Relaxed structures: R-3m LaSb5O12(10-14) on F-43m AlAs(110)

1 cell of LaSb5O12(10-14) on 3 of AlAs(110), with [1-210] along [1-1-2]; the film is strained by −2.2% and −4.7% in the plane and +2.8% along its normal. The learned potential PET-MAD placed the film on the substrate, for up to three pairs of terminations. DFT then relaxed up to 6 Å on each side of the interface, with the rest of the substrate held and the rest of the film rigid, and the same atoms of each slab alone.

The interface (27 Al, 27 As, 6 La, 72 O and 30 Sb atoms), relaxed in r2SCAN+rVV10:
162
Lattice="4.0073 5.6672 0 -8.0146 5.6672 0 0 0 53.76" pbc="T T F"
As -2.008 4.08 7.111
As 2 4.08 7.111
As -2.008 9.747 7.111
Al -4.011 5.238 7.79
Al -0.003 5.238 7.79
Al -4.011 10.905 7.79
Al -2.003 2.849 9.233
Al 2.004 2.848 9.233
Al -2.003 8.516 9.233
As -0.001 1.425 9.346
As -4.008 7.093 9.346
As -0.001 7.093 9.346
As -2.003 4.222 11.31
As 2.005 4.222 11.31
Al -4.006 5.652 11.349
Al 0.001 5.652 11.349
As -2.003 9.889 11.31
Al -4.006 11.32 11.349
As 0 1.417 13.332
Al -2.004 2.834 13.332
Al 2.004 2.834 13.332
As -4.007 7.084 13.332
As 0 7.084 13.332
Al -2.004 8.501 13.332
Al 0 0 15.336
As -6.011 4.25 15.336
As -2.004 4.25 15.336
As 2.004 4.25 15.336
Al -4.007 5.667 15.336
Al 0 5.667 15.336
As 0 1.417 17.339
Al -2.004 2.834 17.339
Al 2.004 2.834 17.339
As -4.007 7.084 17.339
As 0 7.084 17.339
Al -2.004 8.501 17.339
As 1.949 4.259 19.289
Al -3.988 5.651 19.312
Al -4.01 11.319 19.327
As -6.003 4.244 19.38
As -1.977 4.251 19.351
Al -0.023 5.74 19.404
As -3.923 7.083 21.289
Al -5.798 8.623 21.332
As -0.096 1.306 21.395
Al -1.978 2.926 21.435
As 0.04 7.15 21.454
Al -1.962 8.573 21.467
As 2.868 5.013 22.735
Al -3.781 5.585 23.208
Al 0.448 5.485 23.262
As -1.725 4.173 23.516
As -5.711 4.106 23.61
O -4.145 6.728 24.549
Sb -5.973 7.41 24.933
Al -3.881 10.153 24.918
O 0.572 5.956 25.046
O 2.41 3.693 25.165
Sb -1.364 7.014 25.197
O 3.474 5.88 25.818
O -3.044 9.25 26.273
Sb 1.779 5.188 26.487
O -2.258 5.938 26.623
La -4.586 4.808 26.691
O -0.49 7.997 26.652
O -5.302 7.239 26.808
O 0.167 4.412 27.379
O -2.494 3.506 27.478
Sb -3.955 8.447 27.831
O 1.766 6.528 27.888
O 2.688 4.171 27.964
Sb -1.533 4.987 28.221
Sb 0.443 7.835 28.396
Sb 0.569 1.338 28.71
O -5.953 5.705 28.758
O -4.86 3.489 28.94
O -3.292 5.658 28.89
O -0.672 6.438 29.137
O -1.021 4.048 29.923
O 1.382 2.491 30.092
Sb -4.67 5.061 30.116
La 1.352 5.054 30.091
O -0.306 0.353 30.172
O -2.717 1.944 30.163
O -4.634 9.308 31.048
O -6.051 4.418 31.303
O -4.495 6.61 31.304
Sb -1.903 3.123 31.494
O -3.515 4.252 31.492
Sb -5.769 7.985 31.866
Sb -3.763 10.818 31.864
O -0.008 6.053 32.237
Sb -1.619 7.182 32.234
O 0.969 3.69 32.426
O 2.532 5.881 32.425
O -6.898 6.658 32.686
La -4.875 5.229 33.63
Sb 1.136 5.229 33.631
O -4.844 7.785 33.61
O -3.257 10.004 33.609
O -2.484 6.117 33.654
O -0.9 8.34 33.655
O -2.848 3.795 34.583
O -0.259 4.573 34.838
O 1.297 6.765 34.84
O 2.278 4.407 35.027
Sb -4.126 8.945 35.03
Sb -1.977 5.305 35.399
Sb 0.023 8.14 35.401
Sb 0.166 1.669 35.77
O -6.238 6.207 35.773
O -5.261 3.844 35.961
O -3.697 6.035 35.96
O -1.106 6.813 36.222
O -3.059 2.273 37.145
O -1.472 4.491 37.144
O -0.698 0.604 37.19
O 0.886 2.827 37.19
Sb -5.093 5.383 37.166
La 0.918 5.384 37.166
O -5.07 9.617 38.118
O -6.488 4.727 38.373
O -4.932 6.919 38.375
Sb -2.34 3.432 38.565
O -3.952 4.561 38.562
Sb 1.809 2.627 38.936
Sb 3.815 5.459 38.935
O -0.445 6.361 39.308
Sb -2.056 7.491 39.305
O 0.532 3.999 39.497
O 2.095 6.19 39.496
O 0.679 1.3 39.757
Sb 0.698 5.539 40.684
La -5.327 5.555 40.738
O -5.292 8.092 40.687
O -1.261 8.658 40.684
O -3.664 10.27 40.651
O -2.928 6.507 40.798
O -3.237 4.149 41.682
O -0.692 4.92 41.927
O 0.893 7.078 41.881
O 1.912 4.759 42.075
Sb -4.512 9.23 42.082
Sb -0.366 8.455 42.447
Sb -2.429 5.678 42.534
O -5.647 4.172 42.944
O -6.741 6.495 42.931
O -4.164 6.367 43.146
Sb -0.265 2.05 43.215
O -1.473 7.144 43.322
La 0.626 5.56 44.026
O -3.38 2.549 44.178
O -1.859 4.889 44.286
Sb -5.6 5.597 44.311
O 0.541 3.374 44.353
O -1.126 0.939 44.783
O -3.123 10.338 45.138
O -5.819 7.204 45.483
Sb -2.78 3.758 45.587
O -4.398 4.795 45.631
Sb 3.834 5.752 46.323
O -6.66 6.985 46.648

The strained slab of R-3m LaSb5O12(10-14) alone (6 La, 72 O and 30 Sb atoms), relaxed in r2SCAN+rVV10:
108
Lattice="4.0073 5.6672 0 -8.0146 5.6672 0 0 0 35.84" pbc="T T F"
O -4.925 6.228 6.853
O 2.376 3.881 7.461
O 0.475 5.732 7.515
Sb -1.126 6.859 7.542
Sb -5.912 7.626 7.602
O 0.347 1.667 8.005
O -2.726 9.522 8.801
Sb 1.586 4.966 8.886
O -2.113 5.906 8.917
O -0.373 8.063 8.861
La -4.699 4.907 8.979
O -4.887 7.441 9.256
O -2.419 3.559 9.797
O 1.811 6.551 9.973
O 0.202 4.281 10.051
O 2.837 4.32 10.252
Sb -3.647 8.7 10.26
Sb -1.56 5.031 10.634
Sb 0.528 7.865 10.626
Sb 0.567 1.349 11.053
O -5.935 5.735 11.094
O -3.276 5.752 11.239
O -4.766 3.501 11.263
O -0.596 6.499 11.401
O -2.567 1.961 12.37
O 1.353 2.515 12.441
O -1.053 4.205 12.382
Sb -4.653 5.066 12.441
La 1.363 5.072 12.437
O -0.288 0.337 12.508
O -4.627 9.306 13.382
O -6.045 4.417 13.637
O -4.488 6.609 13.638
Sb -1.897 3.122 13.828
O -3.508 4.25 13.825
Sb -5.763 7.983 14.199
Sb -3.756 10.816 14.198
O -0.002 6.051 14.571
Sb -1.613 7.18 14.568
O 0.975 3.688 14.76
O 2.539 5.879 14.759
O -6.892 6.656 15.02
O -4.837 7.784 15.944
O -3.25 10.002 15.943
La -4.868 5.228 15.964
Sb 1.143 5.227 15.965
O -2.477 6.115 15.988
O -0.893 8.338 15.989
O -2.842 3.793 16.917
O -0.252 4.571 17.172
O 1.304 6.763 17.174
O 2.284 4.405 17.361
Sb -4.119 8.943 17.364
Sb -1.971 5.303 17.733
Sb 0.03 8.138 17.735
Sb 0.173 1.667 18.104
O -6.231 6.205 18.106
O -5.254 3.842 18.295
O -3.691 6.034 18.294
O -1.099 6.811 18.555
O -0.692 0.602 19.523
O -3.052 2.271 19.479
O 0.892 2.825 19.524
O -1.465 4.489 19.478
Sb -5.087 5.381 19.5
La 0.924 5.382 19.5
O -5.064 9.615 20.452
O -6.481 4.725 20.707
O -4.925 6.917 20.709
Sb -2.334 3.43 20.899
O -3.945 4.559 20.896
Sb 1.815 2.625 21.27
Sb 3.822 5.457 21.268
O -0.438 6.359 21.642
Sb -2.049 7.489 21.639
O 0.539 3.997 21.83
O 2.102 6.188 21.829
O 0.686 1.298 22.091
Sb 0.704 5.537 23.017
O -5.285 8.09 23.02
O -1.254 8.656 23.018
O -3.658 10.268 22.985
La -5.32 5.553 23.071
O -2.921 6.505 23.132
O -3.23 4.147 24.016
O 0.899 7.076 24.214
O -0.685 4.919 24.261
O 1.919 4.757 24.409
Sb -4.506 9.229 24.416
Sb -0.36 8.453 24.781
Sb -2.422 5.676 24.868
O -5.641 4.17 25.278
O -6.734 6.493 25.265
Sb -0.258 2.048 25.549
O -4.157 6.366 25.48
O -1.466 7.142 25.656
La 0.632 5.558 26.36
O -3.373 2.547 26.512
O -1.853 4.887 26.619
Sb -5.593 5.595 26.645
O 0.547 3.372 26.687
O -1.119 0.937 27.116
O -3.117 10.336 27.472
O -5.813 7.202 27.817
Sb -2.773 3.756 27.921
O -4.392 4.793 27.965
Sb 3.841 5.75 28.657
O -6.653 6.983 28.981
